Relaxed structures from a DFT study of the basal 90° Shockley partial in SiC (P63mc)

They can include metastable forms and reference structures, such as a clean host or a free molecule. Learned potentials proposed many of the starting structures, and made any amorphous part.

A clean dipole's atoms and cell (224 C and 224 Si atoms), relaxed in r2SCAN:
448
Lattice="19.5311 -20.1942 -1.5942 17.7457 20.1942 1.5284 0 0 6.1553" pbc="T T T"
C 24.837 -10.394 -0.05
Si 28.403 -9.751 -0.061
C 17.699 -7.88 -0.064
C 23.039 -7.855 -0.069
C 28.407 -7.823 -0.068
Si 14.165 -7.303 -0.06
Si 19.463 -7.248 -0.07
Si 24.818 -7.214 -0.074
Si 30.191 -7.175 -0.056
C 14.13 -5.429 -0.087
C 19.406 -5.36 -0.093
C 24.776 -5.315 -0.095
Si 10.653 -4.923 -0.069
Si 15.863 -4.757 -0.097
Si 21.164 -4.719 -0.099
Si 26.556 -4.65 -0.098
C 10.668 -3.092 -0.134
C 15.762 -2.864 -0.13
C 21.045 -2.826 -0.123
C 26.462 -2.75 -0.135
Si 13.978 -2.265 -0.149
Si 19.236 -2.206 -0.124
Si 24.597 -2.162 -0.136
C 17.572 -17.96 0.037
Si 19.357 -17.338 0.029
C 19.44 -15.446 0.008
Si 15.944 -14.782 0.007
Si 21.222 -14.817 0.003
C 15.968 -12.899 -0.016
C 21.263 -12.918 -0.021
Si 14.203 -12.277 -0.017
Si 19.494 -12.288 -0.022
Si 24.824 -12.299 -0.033
C 14.199 -10.411 -0.035
C 19.5 -10.399 -0.042
Si 12.424 -9.812 -0.033
Si 17.724 -9.77 -0.043
Si 23.053 -9.759 -0.05
C 12.413 -7.95 -0.044
Si 8.877 -7.356 -0.005
C 8.89 -5.5 0.012
C 30.204 -5.24 -0.043
Si 5.436 -4.778 0.042
Si 32.036 -4.664 -0.029
C 32.111 -2.763 0.006
Si 30.32 -2.055 0.034
C 35.992 -0.296 0.048
C 5.548 -2.881 0.087
Si 9.001 -2.396 0.092
Si 3.824 -2.219 0.084
C 4.042 -0.323 0.124
Si 0.519 0.328 0.102
Si 32.523 0.381 0.111
C 30.733 -0.2 0.232
Si 5.87 0.288 0.17
C 9.42 -0.563 0.433
C 11.008 -0.579 1.08
C 26.952 -0.225 1.232
Si 14.538 0.274 1.334
Si 25.158 0.364 1.337
C 16.755 -5.38 1.447
C 22.079 -5.344 1.444
Si 13.25 -4.824 1.448
Si 18.503 -4.732 1.441
Si 23.848 -4.697 1.437
C 13.195 -2.939 1.399
C 18.388 -2.84 1.417
C 23.731 -2.804 1.407
Si 11.431 -2.413 1.376
Si 16.592 -2.224 1.407
Si 21.903 -2.192 1.413
Si 27.336 -2.08 1.401
C 16.366 -0.339 1.379
C 21.687 -0.309 1.393
Si 19.88 0.318 1.403
C 14.356 2.166 1.411
C 19.716 2.21 1.426
C 24.978 2.255 1.42
Si 16.13 2.813 1.426
Si 21.468 2.846 1.43
Si 26.681 2.965 1.436
C 22.095 -15.456 1.546
C 16.801 -15.429 1.549
Si 18.574 -14.806 1.543
Si 23.888 -14.832 1.538
C 13.32 -12.88 1.524
C 18.611 -12.913 1.521
C 23.926 -12.926 1.511
Si 16.848 -12.281 1.52
Si 22.153 -12.291 1.513
C 11.54 -10.421 1.509
C 16.847 -10.401 1.5
C 22.163 -10.396 1.493
C 27.511 -10.401 1.482
Si 9.763 -9.82 1.517
Si 15.074 -9.784 1.5
Si 20.383 -9.765 1.492
Si 25.731 -9.752 1.484
C 9.759 -7.957 1.528
C 15.052 -7.905 1.481
C 20.361 -7.868 1.472
C 25.727 -7.835 1.468
Si 11.531 -7.362 1.495
Si 16.807 -7.264 1.472
Si 22.133 -7.235 1.466
Si 27.51 -7.182 1.467
C 11.523 -5.513 1.471
C 27.495 -5.26 1.453
Si 29.291 -4.579 1.498
C 29.281 -2.606 1.533
Si 10.655 2.687 1.472
C 10.639 4.622 1.492
C 16.046 4.705 1.461
C 21.386 4.732 1.459
C 26.656 4.826 1.475
C 31.924 4.811 1.54
Si 12.431 5.292 1.477
Si 17.82 5.348 1.465
Si 23.141 5.376 1.465
Si 28.412 5.461 1.521
C 12.421 7.216 1.5
C 17.782 7.247 1.49
C 23.107 7.262 1.489
C 28.406 7.321 1.511
Si 10.642 7.861 1.516
Si 15.995 7.868 1.496
Si 21.33 7.878 1.492
Si 26.631 7.907 1.499
C 10.648 9.784 1.527
C 15.993 9.767 1.518
C 21.318 9.762 1.513
C 26.622 9.768 1.505
Si 14.216 10.412 1.524
Si 19.549 10.398 1.519
Si 24.849 10.38 1.512
C 14.237 12.324 1.541
C 19.568 12.294 1.542
C 24.85 12.253 1.532
Si 16.031 12.939 1.546
Si 21.345 12.913 1.543
C 20.215 -17.975 1.571
Si 22.013 -17.35 1.571
C 6.274 -5.436 1.572
Si 8.045 -4.858 1.566
C 8.122 -2.984 1.618
C 2.92 -2.851 1.615
Si 6.444 -2.259 1.638
Si 33.079 -2.154 1.558
C 1.372 -0.308 1.642
C 33.349 -0.268 1.636
Si 35.148 0.344 1.592
C 8.796 2.1 1.644
C 3.352 2.208 1.631
C 30.12 2.389 1.57
Si 5.167 2.821 1.636
Si 31.879 2.938 1.568
C 5.238 4.718 1.598
Si 7.041 5.328 1.577
C 7.069 7.245 1.551
C 16.087 14.836 1.567
C 21.4 14.802 1.567
Si 17.889 15.46 1.572
C 18.006 17.358 1.598
Si 16.25 18.004 1.605
C 6.731 -0.365 1.737
Si 3.184 0.316 1.654
Si 29.944 0.543 1.806
Si 8.603 0.202 1.864
Si 11.816 0.18 2.718
Si 27.734 0.539 2.728
C 13.688 -0.382 2.846
C 10.668 -3.092 2.944
C 15.762 -2.864 2.948
C 26.462 -2.75 2.942
Si 13.979 -2.265 2.928
Si 24.597 -2.162 2.941
C 19.031 -0.321 2.94
C 24.329 -0.284 2.889
Si 17.217 0.304 2.927
Si 22.529 0.333 2.928
Si 24.824 -12.299 3.044
C 14.199 -10.411 3.043
C 19.5 -10.399 3.036
C 24.837 -10.394 3.028
Si 12.424 -9.812 3.045
Si 17.724 -9.77 3.035
Si 23.053 -9.759 3.028
Si 28.403 -9.751 3.017
C 12.413 -7.95 3.034
C 17.699 -7.88 3.014
C 23.039 -7.855 3.009
C 28.407 -7.823 3.01
Si 14.165 -7.303 3.018
Si 19.463 -7.248 3.008
Si 24.818 -7.214 3.004
Si 30.191 -7.175 3.022
C 14.13 -5.429 2.991
C 19.406 -5.36 2.985
C 24.776 -5.315 2.983
C 30.204 -5.24 3.035
Si 10.653 -4.923 3.009
Si 15.863 -4.757 2.981
Si 21.164 -4.719 2.979
Si 32.036 -4.664 3.049
Si 26.556 -4.65 2.98
C 21.045 -2.826 2.954
Si 19.236 -2.206 2.954
C 11.621 2.08 2.962
C 17.049 2.197 2.959
C 22.36 2.224 2.964
C 27.542 2.384 2.973
Si 13.415 2.764 2.962
Si 18.812 2.832 2.969
Si 24.098 2.871 2.965
C 13.348 4.667 3.006
C 18.725 4.721 2.999
C 24.032 4.755 3
Si 9.738 5.282 3.05
Si 15.131 5.326 3.007
Si 20.49 5.36 3.003
Si 25.774 5.426 3.015
C 15.103 7.235 3.032
C 20.45 7.252 3.027
C 25.754 7.295 3.033
Si 13.315 7.86 3.041
Si 18.669 7.874 3.032
Si 23.98 7.889 3.031
Si 29.291 7.916 3.049
C 23.967 9.761 3.048
C 17.572 -17.96 3.115
Si 19.357 -17.338 3.107
C 19.44 -15.446 3.086
Si 15.944 -14.782 3.084
Si 21.222 -14.817 3.081
C 15.968 -12.899 3.062
C 21.263 -12.918 3.057
Si 14.203 -12.277 3.06
Si 19.494 -12.288 3.056
Si 8.877 -7.356 3.073
C 8.89 -5.5 3.09
Si 5.436 -4.778 3.12
C 32.111 -2.763 3.083
Si 30.32 -2.055 3.112
C 35.992 -0.296 3.125
C 32.698 2.27 3.115
Si 34.472 2.877 3.102
Si 29.277 3.015 3.086
C 7.931 4.671 3.117
C 29.29 4.863 3.071
Si 31.06 5.446 3.073
C 9.747 7.215 3.055
Si 7.969 7.876 3.082
C 13.317 9.773 3.06
C 18.661 9.766 3.054
Si 11.54 10.434 3.067
Si 16.887 10.402 3.06
Si 22.2 10.391 3.055
C 16.911 12.304 3.081
C 22.21 12.278 3.078
C 11.553 12.365 3.076
Si 18.695 12.926 3.084
Si 23.982 12.881 3.076
Si 13.353 12.97 3.083
C 18.755 14.819 3.107
C 13.393 14.873 3.101
Si 20.546 15.446 3.112
Si 15.21 15.48 3.109
C 15.316 17.378 3.137
Si 18.922 17.99 3.143
C 5.548 -2.881 3.164
Si 9.001 -2.396 3.169
Si 3.824 -2.219 3.162
C 4.042 -0.323 3.202
Si 0.519 0.328 3.18
Si 5.87 0.288 3.248
Si 32.523 0.381 3.188
C 6.049 2.179 3.183
Si 7.889 2.763 3.173
C 30.733 -0.199 3.31
C 9.42 -0.563 3.511
C 11.008 -0.579 4.158
C 26.952 -0.225 4.31
Si 14.538 0.273 4.411
Si 25.158 0.364 4.415
C 20.361 -7.868 4.55
C 25.727 -7.835 4.546
Si 16.807 -7.264 4.55
Si 22.133 -7.235 4.544
Si 27.51 -7.182 4.545
C 11.523 -5.513 4.549
C 16.755 -5.38 4.524
C 22.079 -5.344 4.522
C 27.495 -5.26 4.53
Si 13.25 -4.824 4.525
Si 18.503 -4.732 4.519
Si 23.848 -4.697 4.515
C 13.195 -2.939 4.477
C 18.388 -2.84 4.494
C 23.731 -2.804 4.485
Si 11.431 -2.412 4.454
Si 16.592 -2.224 4.485
Si 21.903 -2.192 4.49
Si 27.336 -2.08 4.478
C 16.366 -0.339 4.457
C 21.687 -0.309 4.471
Si 19.88 0.318 4.48
C 14.356 2.166 4.488
C 19.716 2.21 4.504
C 24.978 2.255 4.497
Si 10.655 2.687 4.549
Si 16.13 2.813 4.504
Si 21.468 2.846 4.508
Si 26.681 2.965 4.513
C 16.046 4.705 4.539
C 21.386 4.732 4.537
Si 17.82 5.348 4.543
Si 23.141 5.376 4.543
C 20.215 -17.975 4.648
Si 22.013 -17.35 4.648
C 22.095 -15.456 4.623
C 16.801 -15.429 4.627
Si 18.574 -14.806 4.621
Si 23.888 -14.832 4.616
C 13.32 -12.88 4.602
C 18.611 -12.913 4.599
C 23.926 -12.926 4.589
Si 16.848 -12.281 4.597
Si 22.153 -12.291 4.591
C 11.54 -10.421 4.587
C 16.847 -10.401 4.578
C 22.163 -10.396 4.571
C 27.511 -10.401 4.559
Si 9.763 -9.82 4.595
Si 15.074 -9.784 4.578
Si 20.383 -9.765 4.57
Si 25.731 -9.752 4.562
C 9.759 -7.957 4.605
C 15.052 -7.905 4.559
Si 11.531 -7.362 4.573
C 6.274 -5.436 4.65
Si 8.045 -4.858 4.644
Si 29.291 -4.58 4.575
C 29.281 -2.606 4.61
Si 33.079 -2.154 4.636
C 30.12 2.389 4.647
Si 31.879 2.938 4.646
C 10.639 4.622 4.57
C 26.656 4.826 4.553
C 31.924 4.811 4.618
Si 12.431 5.292 4.555
Si 28.412 5.461 4.598
C 7.069 7.245 4.629
C 12.421 7.216 4.578
C 17.782 7.247 4.567
C 23.107 7.262 4.567
C 28.406 7.321 4.589
Si 10.642 7.861 4.593
Si 15.995 7.868 4.574
Si 21.33 7.878 4.57
Si 26.631 7.907 4.576
C 10.648 9.784 4.605
C 15.993 9.767 4.595
C 21.318 9.762 4.59
C 26.622 9.768 4.583
Si 14.216 10.412 4.602
Si 19.549 10.398 4.596
Si 24.849 10.38 4.59
C 14.237 12.324 4.619
C 19.568 12.294 4.619
C 24.85 12.253 4.61
Si 16.031 12.939 4.624
Si 21.345 12.913 4.621
C 16.087 14.836 4.645
C 21.4 14.802 4.645
Si 17.889 15.46 4.649
C 8.122 -2.984 4.695
C 2.92 -2.851 4.693
Si 6.444 -2.259 4.715
C 1.372 -0.308 4.719
C 33.349 -0.268 4.713
Si 3.184 0.316 4.732
Si 35.148 0.344 4.669
C 8.796 2.1 4.721
C 3.352 2.208 4.709
Si 5.167 2.821 4.713
C 5.238 4.718 4.675
Si 7.041 5.328 4.655
C 18.006 17.358 4.676
Si 16.25 18.004 4.683
C 6.731 -0.365 4.815
Si 8.603 0.202 4.942
Si 29.944 0.543 4.884
Si 11.816 0.18 5.796
Si 27.734 0.539 5.806
C 13.688 -0.382 5.923
C 19.031 -0.321 6.017
C 24.329 -0.284 5.967
Si 17.217 0.304 6.005
Si 22.529 0.333 6.005
C 11.621 2.08 6.04
C 17.049 2.197 6.037
C 22.36 2.224 6.041
Si 13.415 2.764 6.04
Si 18.812 2.832 6.047
Si 24.098 2.871 6.043
C 27.542 2.384 6.05
C 13.348 4.667 6.084
C 18.725 4.721 6.076
C 24.032 4.755 6.078
C 29.29 4.863 6.148
Si 9.738 5.282 6.127
Si 15.131 5.326 6.084
Si 20.49 5.36 6.081
Si 25.774 5.426 6.092
C 9.747 7.215 6.133
C 15.103 7.235 6.109
C 20.45 7.252 6.105
C 25.754 7.295 6.111
Si 13.315 7.86 6.118
Si 18.669 7.874 6.11
Si 23.98 7.889 6.109
Si 29.291 7.916 6.126
C 13.317 9.773 6.138
C 18.661 9.766 6.132
C 23.967 9.761 6.126
Si 11.54 10.434 6.145
Si 16.887 10.402 6.138
Si 22.2 10.391 6.133
C 32.698 2.27 6.192
Si 34.472 2.877 6.179
Si 29.277 3.015 6.164
C 7.931 4.671 6.195
Si 31.06 5.446 6.151
Si 7.969 7.876 6.16
C 16.911 12.304 6.159
C 22.21 12.278 6.155
C 11.553 12.365 6.154
Si 18.695 12.926 6.162
Si 23.982 12.881 6.154
Si 13.353 12.97 6.161
C 18.755 14.819 6.184
C 13.393 14.873 6.179
Si 20.546 15.446 6.189
Si 15.21 15.48 6.187
C 15.316 17.378 6.215
Si 18.922 17.99 6.221
C 6.049 2.179 6.26
Si 7.889 2.763 6.251

The stacking fault alone (8 C and 8 Si atoms), relaxed in r2SCAN:
16
Lattice="2.6653 0 1.5388 -1.7769 20.1549 0 0 0 3.0777" pbc="T T T"
Si 1.332 5.352 1.539
C 1.332 7.247 1.539
Si -0.444 7.87 1.539
C -0.444 9.759 1.539
Si -0.444 12.909 1.539
C -0.444 14.798 1.539
Si -0.444 17.953 1.539
C -0.444 19.847 1.539
Si 0.444 0.317 3.078
C 0.444 2.206 3.078
Si 2.221 2.832 3.078
C 2.221 4.721 3.078
Si 0.444 10.39 3.078
C 0.444 12.285 3.078
Si -1.333 15.429 3.078
C -1.333 17.323 3.078

A clean dipole's atoms and cell (224 C and 224 Si atoms), relaxed in r2SCAN:
448
Lattice="19.6893 -20.192 -1.5364 17.621 20.192 1.5395 0 0 6.1553" pbc="T T T"
C 19.215 -17.97 -0.014
Si 21.009 -17.34 -0.016
C 15.783 -15.437 -0.006
C 21.084 -15.445 -0.01
Si 17.557 -14.809 -0.008
Si 22.875 -14.815 -0.007
C 17.592 -12.916 -0.004
C 22.912 -12.909 -0.003
Si 15.824 -12.295 -0.002
Si 21.137 -12.279 -0.004
Si 26.484 -12.3 0.006
C 10.508 -10.416 0.015
C 15.827 -10.417 0.001
C 21.149 -10.382 -0.002
C 26.494 -10.385 0.004
Si 14.051 -9.805 0.007
Si 19.367 -9.761 -0.002
Si 24.714 -9.733 0
C 8.726 -7.926 0.014
C 14.036 -7.933 0.011
C 19.348 -7.864 -0.002
C 24.711 -7.815 -0.001
C 30.072 -7.847 0.002
Si 10.499 -7.336 0.028
Si 15.792 -7.287 0.004
Si 21.119 -7.219 -0.004
Si 26.497 -7.175 0.006
C 15.746 -5.408 0.002
C 21.065 -5.326 -0.007
C 26.495 -5.257 0.013
C 31.907 -5.341 -0.006
Si 7.011 -4.806 0.005
Si 12.224 -4.832 0.02
Si 17.487 -4.741 -0.008
Si 22.832 -4.666 -0.005
Si 28.32 -4.65 -0.002
C 7.082 -2.929 -0.004
C 12.164 -2.938 0.012
C 17.366 -2.848 -0.019
C 22.699 -2.773 -0.008
C 28.371 -2.754 -0.006
C 33.806 -2.826 -0.013
Si 5.367 -2.238 -0.012
Si 15.566 -2.246 -0.022
Si 20.862 -2.169 -0.015
Si 32.036 -2.175 -0.016
C 10.485 -5.475 0.051
Si 26.575 -2.088 0.065
Si 10.393 -2.352 0.162
C 27.04 -0.234 0.189
C 9.842 -0.523 0.592
C 8.308 -0.512 1.31
Si 18.352 -17.337 1.526
C 23.755 -15.455 1.533
C 18.426 -15.445 1.531
Si 14.924 -14.79 1.535
Si 20.208 -14.809 1.53
C 14.944 -12.908 1.538
C 20.247 -12.909 1.534
C 25.583 -12.927 1.544
Si 13.174 -12.291 1.544
Si 18.476 -12.289 1.535
Si 23.808 -12.28 1.538
C 13.169 -10.422 1.547
C 18.483 -10.4 1.538
C 23.821 -10.374 1.538
Si 16.705 -9.783 1.54
Si 22.039 -9.741 1.537
Si 27.389 -9.745 1.545
C 16.685 -7.896 1.542
C 22.028 -7.833 1.535
C 27.392 -7.818 1.546
Si 13.147 -7.328 1.545
Si 18.447 -7.25 1.537
Si 23.807 -7.186 1.536
Si 29.185 -7.2 1.548
C 13.118 -5.465 1.54
C 18.392 -5.363 1.532
C 23.772 -5.278 1.533
Si 14.85 -4.788 1.537
Si 20.147 -4.706 1.53
Si 31.026 -4.696 1.539
Si 25.557 -4.611 1.54
C 4.475 -2.859 1.527
C 14.758 -2.897 1.523
C 20.014 -2.815 1.522
C 31.103 -2.801 1.537
C 25.49 -2.68 1.538
Si 7.957 -2.349 1.543
Si 12.982 -2.311 1.542
Si 2.739 -2.206 1.524
Si 18.198 -2.206 1.518
Si 34.73 -2.197 1.526
Si 23.598 -2.108 1.5
Si 29.328 -2.111 1.529
C 12.712 -0.423 1.477
C 2.898 -0.309 1.514
C 17.924 -0.324 1.495
C 34.891 -0.3 1.517
C 23.294 -0.228 1.454
C 29.707 -0.247 1.469
Si 4.701 0.311 1.5
Si 16.106 0.288 1.478
Si 36.693 0.329 1.519
Si 21.432 0.368 1.497
Si 31.449 0.358 1.505
C 4.873 2.203 1.519
C 15.892 2.18 1.518
C 21.204 2.255 1.531
C 31.568 2.252 1.531
Si 6.7 2.803 1.528
Si 17.654 2.833 1.522
Si 33.339 2.866 1.528
C 6.752 4.704 1.539
C 12.193 4.657 1.543
C 17.562 4.723 1.533
C 28.138 4.849 1.543
Si 13.971 5.313 1.536
Si 19.325 5.377 1.537
Si 29.908 5.429 1.541
C 13.939 7.22 1.538
C 19.286 7.27 1.541
C 29.912 7.301 1.543
Si 12.149 7.844 1.541
Si 17.502 7.877 1.538
Si 22.823 7.923 1.549
Si 28.138 7.914 1.55
C 12.149 9.757 1.54
C 17.495 9.769 1.538
C 22.812 9.794 1.546
Si 10.372 10.42 1.542
Si 15.718 10.394 1.537
Si 21.04 10.416 1.541
C 15.741 12.297 1.536
C 21.05 12.303 1.539
Si 12.181 12.949 1.535
Si 17.523 12.929 1.535
Si 22.824 12.914 1.543
C 17.576 14.822 1.532
C 22.857 14.793 1.54
Si 14.028 15.467 1.53
Si 19.364 15.457 1.532
C 19.462 17.354 1.525
Si 17.712 17.992 1.524
C 17.868 19.889 1.516
Si 11.394 -9.808 1.553
C 11.382 -7.942 1.562
Si 7.849 -7.312 1.551
C 7.861 -5.444 1.555
C 29.202 -5.284 1.55
Si 9.633 -4.87 1.613
C 26.378 2.378 1.605
Si 12.27 2.756 1.556
Si 22.918 2.941 1.555
Si 28.128 2.997 1.55
C 22.865 4.813 1.558
Si 8.559 5.31 1.567
Si 24.617 5.455 1.568
C 8.571 7.231 1.552
C 24.598 7.323 1.557
Si 26.355 10.397 1.553
C 9.659 -3.02 1.707
C 10.489 2.095 1.66
Si 10.959 0.206 1.87
Si 26.75 0.567 1.897
Si 7.484 0.252 2.947
Si 28.848 0.537 2.926
C 15.336 -0.366 3.037
C 5.612 -0.334 2.996
C 20.576 -0.289 3.023
Si 13.54 0.229 2.998
Si 2.039 0.327 3.05
Si 18.765 0.326 3.032
C 7.622 2.149 3.044
C 19.215 -17.97 3.064
Si 21.008 -17.339 3.062
C 15.781 -15.44 3.073
C 21.084 -15.444 3.069
Si 17.556 -14.81 3.072
Si 22.874 -14.813 3.071
C 17.591 -12.916 3.075
C 22.911 -12.908 3.075
Si 15.824 -12.293 3.078
Si 21.137 -12.279 3.074
Si 26.485 -12.302 3.084
C 10.509 -10.414 3.091
C 15.825 -10.414 3.081
C 21.149 -10.382 3.075
C 26.495 -10.388 3.082
Si 14.049 -9.799 3.085
Si 19.368 -9.76 3.076
Si 24.715 -9.733 3.078
C 8.725 -7.931 3.091
C 14.03 -7.922 3.09
C 19.35 -7.862 3.075
C 30.078 -7.857 3.08
C 24.71 -7.813 3.077
Si 10.499 -7.349 3.108
Si 15.79 -7.286 3.08
Si 21.121 -7.216 3.074
Si 26.493 -7.166 3.084
C 10.496 -5.499 3.134
C 15.743 -5.407 3.075
C 21.072 -5.32 3.07
C 31.913 -5.345 3.076
C 26.472 -5.234 3.091
Si 12.25 -4.886 3.089
Si 7.011 -4.8 3.091
Si 17.487 -4.743 3.07
Si 22.843 -4.659 3.068
Si 28.274 -4.6 3.074
C 12.241 -3.055 3.078
C 7.076 -2.914 3.087
C 17.368 -2.851 3.06
C 22.733 -2.757 3.055
C 33.813 -2.827 3.068
C 28.256 -2.629 3.066
Si 15.575 -2.252 3.061
Si 5.373 -2.228 3.057
Si 20.872 -2.167 3.054
Si 32.047 -2.176 3.066
Si 26.29 -2.055 3.133
C 32.253 -0.283 3.059
Si 34.047 0.335 3.064
Si 23.994 0.397 3.054
C 13.207 2.119 3.084
C 2.189 2.22 3.059
C 18.562 2.217 3.058
C 34.188 2.227 3.067
C 23.809 2.294 3.086
C 28.995 2.389 3.079
Si 9.473 2.726 3.137
Si 3.997 2.841 3.058
Si 14.978 2.795 3.072
Si 20.305 2.871 3.065
Si 30.745 2.931 3.073
Si 25.519 2.979 3.132
C 9.463 4.646 3.104
C 14.884 4.687 3.074
C 20.224 4.758 3.075
C 25.499 4.84 3.109
C 30.781 4.802 3.077
Si 11.262 5.279 3.086
Si 16.656 5.344 3.075
Si 5.867 5.352 3.077
Si 21.972 5.429 3.085
Si 27.262 5.448 3.092
C 11.254 7.204 3.081
C 16.617 7.243 3.077
C 21.942 7.307 3.086
C 27.254 7.316 3.09
Si 9.472 7.86 3.088
Si 14.827 7.853 3.078
Si 20.165 7.904 3.08
Si 25.48 7.926 3.094
C 9.477 9.779 3.082
C 14.825 9.755 3.078
C 20.155 9.786 3.08
C 25.469 9.789 3.091
Si 13.047 10.395 3.078
Si 18.382 10.408 3.077
Si 23.696 10.412 3.086
C 13.068 12.307 3.075
C 18.401 12.303 3.075
C 23.696 12.289 3.083
Si 14.858 12.929 3.073
Si 20.178 12.929 3.077
C 14.907 14.826 3.07
C 20.225 14.817 3.073
Si 22.006 15.439 3.076
Si 16.704 15.459 3.069
C 16.801 17.357 3.063
Si 10.56 -2.384 3.254
C 25.773 -0.227 3.257
C 11.047 -0.552 3.714
C 12.585 -0.537 4.391
C 8.153 -0.394 4.536
C 29.531 -0.216 4.534
Si 18.353 -17.337 4.603
C 23.756 -15.456 4.607
C 18.427 -15.445 4.608
Si 14.914 -14.803 4.612
Si 20.208 -14.809 4.608
C 14.938 -12.916 4.616
C 20.247 -12.909 4.612
C 25.584 -12.928 4.62
Si 13.172 -12.291 4.619
Si 18.476 -12.288 4.613
Si 23.808 -12.28 4.615
C 13.169 -10.423 4.623
C 18.483 -10.399 4.615
C 23.821 -10.374 4.616
Si 11.394 -9.809 4.633
Si 16.706 -9.781 4.618
Si 22.039 -9.741 4.614
Si 27.389 -9.745 4.62
C 11.382 -7.944 4.645
C 16.685 -7.893 4.619
C 22.028 -7.833 4.613
C 27.392 -7.818 4.619
Si 7.849 -7.315 4.628
Si 13.145 -7.326 4.637
Si 18.448 -7.249 4.614
Si 23.806 -7.184 4.615
Si 29.184 -7.2 4.611
C 7.862 -5.451 4.628
C 13.116 -5.46 4.642
C 18.393 -5.361 4.61
C 23.769 -5.274 4.615
C 29.2 -5.284 4.602
Si 14.856 -4.8 4.618
Si 20.149 -4.705 4.606
Si 31.019 -4.689 4.608
C 4.478 -2.853 4.602
C 14.772 -2.92 4.606
C 20.022 -2.811 4.596
C 31.084 -2.783 4.598
Si 13.002 -2.364 4.598
Si 7.96 -2.291 4.616
Si 2.741 -2.205 4.598
Si 18.204 -2.205 4.597
Si 34.734 -2.197 4.605
Si 23.556 -2.104 4.624
Si 29.29 -2.107 4.586
C 2.911 -0.309 4.577
C 17.955 -0.321 4.587
C 23.113 -0.253 4.556
C 34.906 -0.301 4.596
Si 4.728 0.307 4.555
Si 16.138 0.291 4.578
Si 36.698 0.329 4.598
Si 21.365 0.358 4.575
Si 31.381 0.368 4.577
C 4.886 2.198 4.591
C 15.909 2.182 4.601
C 21.193 2.253 4.601
C 31.556 2.253 4.609
Si 12.201 2.683 4.628
Si 6.719 2.79 4.599
Si 17.663 2.835 4.603
Si 22.912 2.945 4.608
Si 28.12 2.947 4.633
Si 33.335 2.863 4.609
C 12.16 4.616 4.619
C 6.759 4.695 4.615
C 17.567 4.723 4.611
C 22.862 4.815 4.616
C 28.132 4.819 4.629
Si 8.566 5.296 4.643
Si 13.954 5.292 4.614
Si 19.327 5.378 4.615
Si 29.901 5.418 4.618
Si 24.617 5.452 4.642
C 8.574 7.223 4.629
C 13.931 7.209 4.616
C 19.288 7.27 4.619
C 24.598 7.322 4.633
C 29.908 7.294 4.622
Si 12.147 7.843 4.619
Si 17.503 7.877 4.616
Si 22.822 7.922 4.626
Si 28.139 7.916 4.627
C 12.151 9.755 4.618
C 17.496 9.769 4.616
C 22.812 9.794 4.624
Si 10.374 10.416 4.619
Si 15.719 10.396 4.615
Si 21.04 10.416 4.619
Si 26.354 10.395 4.63
C 15.74 12.298 4.613
C 21.051 12.303 4.616
Si 12.184 12.947 4.615
Si 17.523 12.929 4.613
Si 22.825 12.914 4.621
C 17.575 14.822 4.609
C 22.858 14.794 4.618
Si 14.031 15.466 4.609
Si 19.362 15.456 4.61
C 19.46 17.352 4.603
Si 17.709 17.991 4.602
C 17.861 19.888 4.594
Si 9.624 -4.862 4.67
Si 25.554 -4.608 4.651
C 9.643 -3.001 4.729
C 25.482 -2.676 4.707
C 10.32 2.085 4.723
C 26.367 2.362 4.685
Si 9.895 0.216 4.929
Si 26.042 0.543 4.985
Si 13.367 0.218 6.035
Si 23.95 0.547 6.014
C 15.248 -0.367 6.078
C 5.528 -0.339 6.113
C 20.581 -0.288 6.133
C 32.251 -0.282 6.108
Si 7.319 0.247 6.078
Si 2.05 0.326 6.126
Si 18.777 0.327 6.131
Si 34.046 0.335 6.125
Si 28.807 0.394 6.134
C 13.18 2.117 6.139
C 2.193 2.218 6.134
C 18.57 2.218 6.142
C 34.191 2.226 6.143
Si 4 2.838 6.133
Si 14.965 2.783 6.135
Si 20.312 2.872 6.145
C 14.879 4.68 6.149
Si 16.653 5.341 6.149
C 14.908 14.825 6.149
Si 16.705 15.458 6.148
C 16.803 17.356 6.143
C 7.591 2.138 6.16
C 28.939 2.287 6.17
C 23.76 2.396 6.16
Si 30.712 2.889 6.154
Si 25.511 2.998 6.214
C 9.459 4.642 6.204
C 20.227 4.757 6.155
C 30.762 4.773 6.156
C 25.501 4.854 6.19
Si 11.262 5.275 6.165
Si 5.867 5.35 6.153
Si 21.979 5.417 6.164
Si 27.262 5.459 6.164
C 11.253 7.202 6.158
C 16.616 7.241 6.153
C 21.946 7.299 6.165
C 27.254 7.323 6.164
Si 9.472 7.86 6.165
Si 14.827 7.853 6.153
Si 20.167 7.901 6.159
Si 25.479 7.927 6.171
C 9.477 9.778 6.159
C 14.825 9.754 6.153
C 20.157 9.784 6.157
C 25.469 9.79 6.169
Si 13.048 10.395 6.155
Si 18.383 10.407 6.155
Si 23.696 10.412 6.163
C 13.069 12.305 6.154
C 18.401 12.303 6.152
C 23.696 12.288 6.161
Si 14.858 12.929 6.152
Si 20.178 12.93 6.154
C 20.225 14.819 6.15
Si 22.006 15.442 6.153
Si 9.461 2.72 6.256
